Relaxed structures from a DFT study of Zr in place of Hf at the head-to-tail 90° domain wall on (011) in polar orthorhombic (Pca21) HfO2

They can include metastable forms and reference structures, such as a clean host or a free molecule. Learned potentials proposed many of the starting structures, and made any amorphous part.

The defect with the wall at one place (Hf87O176Zr), relaxed in r2SCAN+rVV10:
264
Lattice="7.1141 5.2312 0 0 10.4624 0 3.5564 -0.0795 39.3342" pbc="T T T"
O 1.437 3.368 0.294
O 1.437 8.599 0.294
O 4.858 3.724 0.764
O 1.599 6.05 0.811
O 4.858 8.955 0.764
O 1.599 11.282 0.811
Hf 6.675 7.952 0.857
Hf 6.675 13.183 0.857
Hf 3.158 2.463 0.955
O 5.031 6.36 0.999
Hf 3.158 7.694 0.955
O 5.031 11.592 0.999
O 6.777 9.684 2.123
O 6.777 14.916 2.123
O 2.945 4.054 2.499
O 2.945 9.286 2.499
Hf 4.829 5.035 2.618
O 7.154 7.097 2.612
Hf 4.829 10.266 2.617
O 7.154 12.328 2.612
Hf 1.324 5.394 2.77
O 3.186 6.652 2.768
Hf 1.324 10.625 2.77
O 3.186 11.883 2.768
O 4.95 8.534 3.861
O 4.95 13.766 3.861
O 1.14 3.802 4.337
O 5.426 5.915 4.347
O 1.14 9.033 4.337
O 5.426 11.146 4.347
Hf 2.993 2.77 4.408
Hf 2.993 8.001 4.408
O 1.414 1.202 4.617
O 1.414 6.433 4.617
Hf 6.646 7.668 4.556
Hf 6.646 12.899 4.556
O 3.17 4.516 5.62
O 3.17 9.747 5.62
O 3.664 7.14 6.116
O 6.448 9.234 6.119
O 3.663 12.371 6.117
O 6.447 14.466 6.119
Hf 1.193 5.044 6.197
Hf 1.193 10.275 6.196
Hf 4.859 5.384 6.321
Hf 4.859 10.616 6.321
O 6.727 6.611 6.401
O 6.727 11.842 6.401
O 1.381 3.294 7.399
O 1.381 8.525 7.399
O 4.654 3.819 7.898
O 1.887 5.906 7.898
O 4.654 9.05 7.898
O 1.887 11.137 7.898
Hf 6.511 8.001 7.978
Hf 6.511 13.232 7.979
Hf 3.074 2.433 8.101
Hf 3.074 7.664 8.101
O 4.934 6.438 8.179
O 4.933 11.669 8.179
O 6.707 4.522 9.174
O 6.707 9.753 9.174
O 2.869 3.998 9.681
O 7.208 7.138 9.677
O 2.869 9.229 9.681
O 7.209 12.37 9.677
Hf 4.722 5.051 9.755
Hf 4.722 10.281 9.755
Hf 1.285 5.384 9.88
Hf 1.285 10.614 9.88
O 3.145 6.611 9.961
O 3.145 11.842 9.962
O 4.915 3.301 10.962
O 4.916 8.531 10.963
Hf 2.933 2.764 11.537
O 1.086 3.818 11.453
O 5.417 5.909 11.455
Hf 2.933 7.994 11.538
O 1.086 9.048 11.452
O 5.418 11.14 11.453
O 1.356 1.204 11.741
O 1.356 6.436 11.741
Hf 6.609 7.669 11.661
Hf 6.609 12.901 11.662
O 3.123 4.489 12.795
O 3.124 9.721 12.79
O 3.626 1.887 13.229
O 6.425 4.003 13.232
O 3.622 7.116 13.233
O 6.425 9.235 13.232
Hf 8.255 10.291 13.32
Hf 8.255 15.52 13.319
Hf 4.833 5.365 13.445
Hf 4.832 10.598 13.443
O 6.662 6.622 13.514
O 6.662 11.854 13.512
O 8.426 8.566 14.573
O 8.427 13.795 14.573
O 1.746 0.74 15.006
O 4.724 3.772 15.02
O 1.732 5.974 15.014
O 4.721 9.004 15.018
Hf 6.499 7.947 15.127
Hf 6.502 13.175 15.132
Hf 3.045 2.479 15.198
Hf 3.044 7.708 15.203
O 4.888 6.381 15.306
O 4.891 11.613 15.303
O 2.911 4.095 16.647
O 6.692 4.371 16.588
O 2.909 9.325 16.645
O 6.689 9.597 16.598
O 7.06 7.005 16.839
Hf 4.686 5.047 16.916
Hf 4.682 10.284 16.915
O 7.048 12.241 16.858
O 3.018 1.477 17.004
Hf 8.424 5.353 17.011
O 3.011 6.706 17.011
Hf 8.42 10.584 17.019
O 4.899 3.332 18.182
O 4.881 8.57 18.181
O 8.591 14.141 18.649
O 4.756 6.021 18.696
Zr 6.762 7.905 18.736
O 8.598 8.916 18.65
O 4.745 11.247 18.699
Hf 6.771 13.139 18.746
Hf 3.178 2.42 18.843
Hf 3.169 7.652 18.845
O 8.436 6.31 18.879
O 8.418 11.549 18.888
O 6.674 4.412 20.011
O 6.673 9.649 20.022
O 3.392 4.014 20.388
O 3.389 9.246 20.389
Hf 8.62 4.995 20.507
O 6.302 7.054 20.51
Hf 8.62 10.224 20.508
O 6.295 12.29 20.504
O 3.15 1.382 20.658
Hf 5.013 5.353 20.659
O 3.152 6.611 20.655
Hf 5.01 10.586 20.661
O 8.499 13.725 21.749
O 8.5 8.494 21.754
O 5.195 3.763 22.227
O 8.023 5.874 22.239
O 5.194 8.992 22.228
O 8.026 11.107 22.238
Hf 3.342 2.731 22.299
Hf 3.341 7.961 22.299
Hf 6.804 12.859 22.447
O 4.92 6.392 22.507
Hf 6.804 7.628 22.451
O 4.921 11.624 22.508
O 3.164 4.476 23.511
O 3.163 9.707 23.511
O 2.669 1.869 24.007
O 7.001 3.963 24.01
O 2.669 7.101 24.007
O 7.001 9.195 24.011
Hf 5.141 5.004 24.087
Hf 5.14 10.235 24.088
Hf 8.589 5.345 24.212
Hf 8.589 10.576 24.212
O 6.721 6.57 24.293
O 6.72 11.802 24.292
O 4.951 3.253 25.287
O 4.951 8.484 25.288
O 4.443 5.865 25.788
O 8.793 9.011 25.79
O 4.443 11.096 25.789
O 8.793 14.243 25.79
Hf 6.936 7.962 25.87
Hf 6.936 13.193 25.87
Hf 3.258 2.392 25.992
Hf 3.258 7.623 25.992
O 8.511 6.399 26.071
O 8.511 11.63 26.071
O 6.737 4.486 27.061
O 6.737 9.717 27.062
O 3.466 3.954 27.57
Hf 8.724 5.008 27.647
O 6.23 7.102 27.568
O 3.466 9.186 27.57
Hf 8.724 10.239 27.647
O 6.23 12.333 27.568
Hf 5.044 5.345 27.771
Hf 5.044 10.576 27.771
O 3.183 1.339 27.853
O 3.183 6.57 27.853
O 8.522 8.484 28.84
O 8.522 13.715 28.84
O 5.253 3.782 29.348
O 8.016 5.866 29.347
O 5.253 9.014 29.348
O 8.016 11.097 29.347
Hf 3.396 2.729 29.426
Hf 3.397 7.96 29.426
O 4.97 6.399 29.632
Hf 6.831 7.623 29.551
O 4.971 11.63 29.632
Hf 6.831 12.855 29.551
O 3.196 4.483 30.62
O 3.196 9.714 30.62
O 7.036 3.957 31.13
O 9.806 7.101 31.125
O 7.036 9.188 31.13
O 9.806 12.332 31.125
Hf 5.182 5.01 31.205
Hf 5.182 10.242 31.205
Hf 8.619 5.344 31.329
Hf 8.619 10.576 31.33
O 6.758 6.57 31.412
O 6.758 11.802 31.412
O 4.987 3.26 32.411
O 4.987 8.491 32.411
O 4.482 5.868 32.903
O 8.816 9.01 32.903
O 4.482 11.1 32.903
O 8.816 14.241 32.902
Hf 6.97 7.954 32.987
Hf 6.97 13.186 32.987
Hf 3.292 2.4 33.111
Hf 3.292 7.631 33.111
O 8.546 6.396 33.191
O 8.546 11.628 33.191
O 6.777 4.449 34.243
O 6.777 9.681 34.243
O 3.475 3.964 34.682
O 6.276 7.077 34.68
O 3.475 9.195 34.682
O 6.276 12.308 34.68
Hf 8.76 5.019 34.769
Hf 8.76 10.25 34.769
Hf 5.067 5.326 34.893
Hf 5.067 10.557 34.893
O 3.239 1.352 34.962
O 3.239 6.583 34.962
O 8.586 8.525 36.024
O 8.586 13.757 36.023
O 5.175 3.732 36.469
O 8.163 5.934 36.46
O 5.175 8.963 36.469
O 8.162 11.165 36.46
Hf 3.397 2.673 36.581
Hf 6.854 7.67 36.649
Hf 3.397 7.904 36.581
Hf 6.854 12.902 36.649
O 5.008 6.341 36.754
O 5.008 11.572 36.754
O 10.318 9.563 38.039
O 10.318 14.795 38.039
O 6.985 4.055 38.099
O 6.985 9.286 38.099
O 9.96 6.973 38.305
O 9.96 12.204 38.305
Hf 5.21 5.008 38.364
Hf 5.21 10.239 38.364
Hf 8.589 5.317 38.465
O 6.885 6.67 38.455
Hf 8.589 10.548 38.465
O 6.885 11.901 38.455

The defect with the wall at one place (Hf87O176Zr), relaxed in r2SCAN+rVV10:
264
Lattice="7.1141 5.2312 0 0 10.4624 0 3.5564 -0.0795 39.3342" pbc="T T T"
O 1.442 3.364 0.302
O 1.442 8.595 0.302
O 4.864 3.72 0.771
O 1.606 6.047 0.82
O 4.864 8.952 0.772
O 1.605 11.278 0.82
Hf 6.681 7.948 0.866
Hf 6.681 13.179 0.866
Hf 3.164 2.459 0.963
O 5.037 6.356 1.007
Hf 3.164 7.69 0.963
O 5.037 11.588 1.007
O 6.784 9.681 2.131
O 6.784 14.912 2.131
O 2.952 4.051 2.507
O 2.953 9.282 2.507
Hf 4.836 5.032 2.626
O 7.161 7.093 2.62
Hf 4.836 10.263 2.626
O 7.161 12.324 2.62
Hf 1.331 5.39 2.778
O 3.193 6.649 2.776
Hf 1.331 10.622 2.778
O 3.193 11.88 2.776
O 4.959 8.53 3.869
O 4.959 13.762 3.869
O 1.149 3.798 4.346
O 1.149 9.029 4.346
Hf 3.002 2.766 4.416
O 5.435 5.91 4.356
Hf 3.002 7.998 4.417
O 5.435 11.142 4.356
O 1.423 1.198 4.625
O 1.423 6.429 4.625
Hf 6.654 7.664 4.565
Hf 6.655 12.895 4.565
O 3.18 4.513 5.628
O 3.18 9.744 5.628
O 3.675 7.137 6.125
O 6.457 9.23 6.128
O 3.675 12.368 6.125
O 6.457 14.461 6.128
Hf 1.203 5.04 6.205
Hf 1.204 10.271 6.205
Hf 4.87 5.381 6.329
Hf 4.87 10.612 6.329
O 6.737 6.606 6.41
O 6.737 11.838 6.41
O 1.393 3.289 7.405
O 1.393 8.52 7.405
O 4.665 3.816 7.907
O 1.901 5.901 7.906
O 4.665 9.047 7.907
O 1.901 11.132 7.906
Hf 6.522 7.997 7.987
Hf 6.522 13.229 7.987
Hf 3.086 2.427 8.109
Hf 3.086 7.659 8.109
O 4.947 6.434 8.188
O 4.946 11.665 8.188
O 6.721 4.521 9.179
O 6.721 9.752 9.179
O 2.877 3.99 9.687
O 7.227 7.137 9.685
O 2.878 9.221 9.687
O 7.227 12.368 9.685
Hf 4.734 5.043 9.764
Hf 4.734 10.274 9.764
Hf 1.299 5.381 9.888
Hf 1.3 10.611 9.888
O 3.161 6.605 9.97
O 3.161 11.836 9.97
O 4.935 3.288 10.957
O 4.936 8.519 10.957
Hf 2.947 2.765 11.543
O 1.09 3.818 11.465
O 5.441 5.901 11.464
Hf 2.947 7.995 11.544
O 1.09 9.049 11.465
O 5.441 11.133 11.463
O 1.373 1.203 11.749
O 1.373 6.435 11.748
Hf 6.626 7.658 11.667
Hf 6.626 12.89 11.668
O 3.147 4.518 12.738
O 3.148 9.749 12.736
O 3.652 1.905 13.242
O 6.422 3.992 13.247
O 3.651 7.135 13.243
O 6.421 9.224 13.248
Hf 8.276 10.278 13.321
Hf 8.276 15.507 13.322
Hf 4.839 5.379 13.447
Hf 4.838 10.612 13.446
O 6.699 6.605 13.529
O 6.699 11.837 13.528
O 1.355 3.296 14.529
O 1.356 8.526 14.529
O 1.865 0.67 15.017
O 4.642 3.813 15.018
O 1.857 5.904 15.021
O 4.642 9.046 15.021
Hf 6.487 7.99 15.102
Hf 6.488 13.22 15.106
Hf 3.05 2.435 15.227
Hf 3.05 7.666 15.229
O 4.911 6.431 15.31
O 4.913 11.662 15.308
O 6.68 4.481 16.364
O 6.679 9.705 16.379
O 2.869 3.998 16.796
O 7.188 7.104 16.787
O 2.867 9.229 16.797
O 7.178 12.339 16.799
Hf 4.695 5.053 16.887
Hf 4.693 10.289 16.888
Hf 8.392 5.358 17.01
Hf 8.392 10.592 17.013
O 3.105 1.388 17.076
O 3.101 6.62 17.08
O 4.871 3.328 18.14
O 4.856 8.565 18.146
O 5.276 5.966 18.583
O 8.301 9.002 18.595
O 5.287 11.202 18.582
O 8.283 14.226 18.588
Hf 2.952 2.702 18.702
Hf 2.941 7.935 18.704
Zr 6.602 7.716 18.763
Hf 6.603 12.937 18.769
O 8.46 6.369 18.871
O 8.446 11.606 18.873
O 6.473 4.096 20.212
O 3.146 4.359 20.173
O 6.479 9.337 20.223
O 3.141 9.594 20.165
O 3.493 1.774 20.431
O 3.486 7.002 20.431
Hf 8.249 5.044 20.485
Hf 8.257 10.277 20.489
Hf 4.87 5.353 20.588
O 6.575 6.705 20.577
Hf 4.868 10.586 20.59
O 6.57 11.944 20.577
O 8.464 8.556 21.753
O 8.463 13.787 21.75
O 5.048 3.684 22.22
O 5.045 8.914 22.217
Hf 3.228 2.682 22.312
O 8.298 6.006 22.268
Hf 3.226 7.911 22.313
O 8.299 11.239 22.27
Hf 6.744 7.65 22.413
Hf 6.744 12.881 22.414
O 4.871 6.321 22.456
O 4.871 11.552 22.458
O 3.126 4.414 23.578
O 3.126 9.644 23.578
O 6.957 4.011 23.958
O 6.957 9.242 23.956
O 2.746 1.826 24.067
Hf 5.075 4.994 24.074
O 2.746 7.057 24.068
Hf 5.074 10.224 24.075
Hf 8.579 5.353 24.226
O 6.715 6.609 24.226
Hf 8.578 10.583 24.228
O 6.715 11.84 24.227
O 4.951 3.262 25.317
O 4.951 8.492 25.317
O 4.475 5.873 25.804
O 8.762 8.992 25.794
O 4.474 11.104 25.803
O 8.762 14.223 25.794
Hf 6.909 7.96 25.865
Hf 6.909 13.191 25.865
Hf 3.256 2.395 26.012
Hf 3.256 7.626 26.013
O 8.488 6.391 26.074
O 8.488 11.623 26.075
O 6.731 4.474 27.078
O 6.731 9.706 27.077
O 3.454 3.961 27.576
O 6.238 7.098 27.573
O 3.454 9.192 27.577
O 6.238 12.329 27.573
Hf 8.709 5.002 27.653
Hf 8.708 10.233 27.654
Hf 5.042 5.343 27.777
Hf 5.042 10.574 27.777
O 3.175 1.337 27.858
O 3.175 6.569 27.858
O 8.52 8.483 28.856
O 8.52 13.715 28.857
Hf 3.39 2.727 29.435
O 5.247 3.777 29.355
O 8.014 5.864 29.355
Hf 3.39 7.958 29.436
O 5.247 9.008 29.355
O 8.014 11.095 29.355
O 4.968 6.396 29.636
Hf 6.828 7.622 29.558
O 4.968 11.627 29.636
Hf 6.828 12.853 29.558
O 3.194 4.479 30.632
O 3.194 9.71 30.632
O 7.033 3.955 31.138
O 9.807 7.096 31.134
O 7.033 9.187 31.138
O 9.807 12.327 31.134
Hf 5.179 5.008 31.212
Hf 5.179 10.239 31.212
Hf 8.616 5.341 31.338
Hf 8.616 10.572 31.338
O 6.756 6.569 31.419
O 6.756 11.8 31.419
O 4.986 3.258 32.421
O 4.986 8.489 32.421
O 4.484 5.866 32.912
O 8.815 9.006 32.91
O 4.484 11.098 32.912
O 8.815 14.237 32.91
Hf 6.968 7.951 32.995
Hf 6.968 13.183 32.995
Hf 3.292 2.396 33.119
Hf 3.292 7.628 33.119
O 8.545 6.393 33.199
O 8.545 11.624 33.199
O 6.778 4.446 34.252
O 6.778 9.677 34.252
O 3.476 3.961 34.69
O 6.278 7.073 34.689
O 3.476 9.192 34.69
O 6.278 12.304 34.688
Hf 8.761 5.016 34.777
Hf 8.761 10.247 34.777
Hf 5.068 5.323 34.901
Hf 5.068 10.554 34.901
O 3.24 1.349 34.97
O 3.24 6.58 34.97
O 8.588 8.523 36.032
O 8.588 13.754 36.032
O 5.177 3.728 36.477
O 8.166 5.931 36.468
O 5.178 8.959 36.477
O 8.165 11.162 36.468
Hf 3.4 2.669 36.589
Hf 3.4 7.901 36.589
Hf 6.856 7.667 36.657
Hf 6.856 12.898 36.657
O 5.011 6.337 36.762
O 5.011 11.568 36.762
O 10.322 9.559 38.047
O 10.321 14.791 38.047
O 6.988 4.052 38.107
O 6.988 9.283 38.107
O 9.965 6.969 38.313
O 9.965 12.2 38.313
Hf 5.213 5.004 38.372
Hf 5.213 10.235 38.372
Hf 8.592 5.313 38.473
O 6.889 6.667 38.463
Hf 8.592 10.544 38.473
O 6.889 11.898 38.463

The defect with the wall at one place (Hf87O176Zr), relaxed in r2SCAN+rVV10:
264
Lattice="7.1141 5.2312 0 0 10.4624 0 3.5564 -0.0795 39.3342" pbc="T T T"
O 1.426 3.362 0.302
O 1.426 8.594 0.302
O 4.847 3.722 0.77
O 1.593 6.045 0.82
O 4.847 8.954 0.77
O 1.593 11.276 0.82
Hf 6.664 7.949 0.865
Hf 6.664 13.18 0.865
Hf 3.148 2.459 0.964
O 5.021 6.358 1.007
Hf 3.148 7.69 0.964
O 5.021 11.589 1.007
O 6.769 9.682 2.13
O 6.769 14.914 2.13
O 2.938 4.05 2.507
O 2.938 9.282 2.507
Hf 4.821 5.033 2.626
O 7.149 7.095 2.619
Hf 4.821 10.264 2.626
O 7.149 12.326 2.619
Hf 1.317 5.391 2.778
O 3.18 6.649 2.777
Hf 1.317 10.622 2.778
O 3.18 11.88 2.777
O 4.946 8.531 3.868
O 4.946 13.762 3.868
O 1.137 3.8 4.346
O 1.137 9.031 4.345
Hf 2.99 2.767 4.416
O 5.425 5.911 4.355
Hf 2.99 7.998 4.416
O 5.425 11.142 4.355
O 1.411 1.2 4.625
O 1.411 6.431 4.625
Hf 6.643 7.665 4.564
Hf 6.643 12.896 4.564
O 3.17 4.515 5.627
O 3.17 9.746 5.627
O 3.666 7.138 6.124
O 6.447 9.231 6.128
O 3.666 12.37 6.124
O 6.447 14.462 6.128
Hf 1.193 5.041 6.205
Hf 1.193 10.273 6.205
Hf 4.859 5.382 6.329
Hf 4.859 10.614 6.329
O 6.727 6.608 6.409
O 6.727 11.839 6.409
O 1.384 3.29 7.404
O 1.384 8.521 7.404
O 4.656 3.818 7.907
O 1.893 5.902 7.905
O 4.656 9.049 7.907
O 1.893 11.133 7.905
Hf 6.514 7.999 7.986
Hf 6.514 13.23 7.987
Hf 3.077 2.429 8.109
Hf 3.077 7.66 8.109
O 4.938 6.436 8.188
O 4.938 11.667 8.188
O 6.714 4.524 9.177
O 6.714 9.755 9.177
O 2.87 3.991 9.687
O 7.222 7.14 9.684
O 2.87 9.222 9.687
O 7.222 12.371 9.684
Hf 4.727 5.044 9.763
Hf 4.727 10.275 9.763
Hf 1.292 5.383 9.888
Hf 1.293 10.614 9.888
O 3.154 6.606 9.97
O 3.154 11.838 9.97
O 4.93 3.288 10.953
O 4.93 8.519 10.954
Hf 2.941 2.768 11.543
O 1.084 3.821 11.465
O 5.438 5.902 11.463
Hf 2.942 7.998 11.543
O 1.084 9.052 11.465
O 5.438 11.133 11.462
O 1.369 1.205 11.749
O 1.369 6.437 11.749
Hf 6.621 7.659 11.667
Hf 6.621 12.89 11.667
O 3.145 4.524 12.732
O 3.144 9.755 12.731
O 3.654 1.91 13.241
O 6.413 3.99 13.245
O 3.653 7.141 13.243
O 6.413 9.221 13.245
Hf 8.271 10.276 13.322
Hf 8.271 15.506 13.322
Hf 4.837 5.383 13.446
Hf 4.836 10.614 13.444
O 6.698 6.605 13.528
O 6.698 11.836 13.528
O 1.359 3.288 14.511
O 1.359 8.518 14.512
O 1.873 0.668 15.018
O 4.628 3.82 15.023
O 1.867 5.902 15.022
O 4.627 9.053 15.024
Hf 6.484 7.998 15.099
Hf 6.486 13.228 15.102
Hf 3.05 2.429 15.224
Hf 3.051 7.66 15.227
O 4.912 6.437 15.308
O 4.913 11.668 15.306
O 6.687 4.518 16.295
O 6.686 9.747 16.302
O 2.847 3.991 16.804
O 7.202 7.133 16.789
O 2.844 9.223 16.804
O 7.192 12.367 16.801
Hf 4.7 5.044 16.879
Hf 4.697 10.281 16.878
Hf 8.379 5.381 17.004
Hf 8.38 10.612 17.006
O 3.127 1.375 17.085
O 3.125 6.606 17.088
O 4.898 3.292 18.083
O 4.886 8.526 18.081
O 5.397 5.894 18.581
O 8.193 9.052 18.582
O 5.403 11.132 18.58
O 8.181 14.277 18.58
Hf 2.918 2.758 18.664
Hf 2.91 7.99 18.665
Zr 6.587 7.674 18.787
Hf 6.591 12.897 18.787
O 8.463 6.429 18.867
O 8.454 11.665 18.869
O 3.112 4.484 19.923
O 3.111 9.717 19.918
O 3.615 1.885 20.359
O 6.412 3.998 20.359
Hf 8.241 5.056 20.446
O 3.614 7.115 20.358
O 6.415 9.241 20.372
Hf 8.244 10.289 20.449
Hf 4.82 5.36 20.574
O 6.652 6.614 20.647
Hf 4.818 10.597 20.573
O 6.649 11.853 20.64
O 8.418 8.561 21.701
O 8.418 13.794 21.701
O 4.714 3.769 22.149
O 8.849 5.968 22.137
O 4.711 9.001 22.148
O 8.844 11.202 22.139
Hf 3.036 2.476 22.329
Hf 3.036 7.708 22.328
Hf 6.491 7.943 22.262
Hf 6.492 13.172 22.259
O 4.88 6.379 22.434
O 4.882 11.61 22.434
O 6.687 4.371 23.715
O 6.686 9.601 23.715
O 2.906 4.091 23.781
O 2.907 9.321 23.783
Hf 4.682 5.045 24.044
O 7.048 7.01 23.982
Hf 4.682 10.277 24.044
O 7.047 12.242 23.983
O 3.007 1.475 24.135
Hf 8.417 5.352 24.141
O 3.006 6.706 24.135
Hf 8.417 10.584 24.144
O 4.899 3.326 25.308
O 4.899 8.557 25.307
O 4.741 6.011 25.824
O 8.589 8.909 25.778
O 4.741 11.242 25.825
O 8.589 14.14 25.778
Hf 6.773 7.905 25.872
Hf 6.773 13.136 25.872
Hf 3.177 2.421 25.968
O 8.42 6.314 26.011
Hf 3.177 7.653 25.967
O 8.419 11.546 26.012
O 6.673 4.406 27.138
O 6.673 9.637 27.138
O 3.39 4.013 27.512
O 3.39 9.244 27.511
Hf 8.62 4.992 27.631
O 6.304 7.049 27.628
Hf 8.621 10.223 27.632
O 6.303 12.28 27.628
O 3.153 1.379 27.78
Hf 5.013 5.35 27.782
O 3.153 6.611 27.779
Hf 5.013 10.581 27.782
O 8.502 8.492 28.879
O 8.502 13.724 28.879
Hf 3.344 2.724 29.422
O 5.197 3.755 29.351
O 8.031 5.872 29.362
Hf 3.344 7.955 29.422
O 5.197 8.986 29.351
O 8.031 11.104 29.363
O 4.926 6.387 29.629
Hf 6.807 7.625 29.572
O 4.926 11.619 29.63
Hf 6.807 12.856 29.572
O 3.171 4.467 30.64
O 3.171 9.698 30.64
O 7.002 3.963 31.136
O 9.798 7.092 31.131
O 7.002 9.194 31.136
O 9.798 12.323 31.131
Hf 5.145 5.003 31.21
Hf 5.145 10.234 31.211
Hf 8.596 5.338 31.336
Hf 8.596 10.57 31.336
O 6.73 6.568 31.415
O 6.73 11.799 31.415
O 4.966 3.259 32.429
O 4.966 8.49 32.429
O 4.464 5.865 32.911
O 8.79 9 32.909
O 4.464 11.096 32.911
O 8.79 14.231 32.908
Hf 6.944 7.95 32.996
Hf 6.944 13.181 32.996
Hf 3.27 2.396 33.118
Hf 3.27 7.627 33.118
O 8.525 6.39 33.195
O 8.525 11.621 33.195
O 6.758 4.442 34.257
O 6.758 9.673 34.257
O 3.453 3.961 34.689
O 6.261 7.069 34.689
O 3.453 9.192 34.689
O 6.261 12.3 34.688
Hf 8.74 5.015 34.777
Hf 8.739 10.246 34.776
Hf 5.047 5.32 34.901
Hf 5.047 10.551 34.901
O 3.22 1.349 34.968
O 3.22 6.58 34.969
O 8.569 8.522 36.034
O 8.569 13.753 36.033
O 5.157 3.725 36.476
O 8.151 5.932 36.469
O 5.157 8.956 36.476
O 8.151 11.163 36.469
Hf 3.38 2.667 36.589
Hf 3.38 7.899 36.589
Hf 6.838 7.666 36.657
Hf 6.838 12.897 36.657
O 4.993 6.335 36.761
O 4.993 11.566 36.761
O 10.303 9.557 38.049
O 10.303 14.788 38.049
O 6.97 4.053 38.104
O 6.97 9.284 38.105
O 9.951 6.966 38.315
O 9.951 12.198 38.315
Hf 5.195 5.003 38.372
Hf 5.195 10.234 38.372
Hf 8.575 5.313 38.474
O 6.873 6.668 38.462
Hf 8.575 10.544 38.473
O 6.873 11.899 38.462
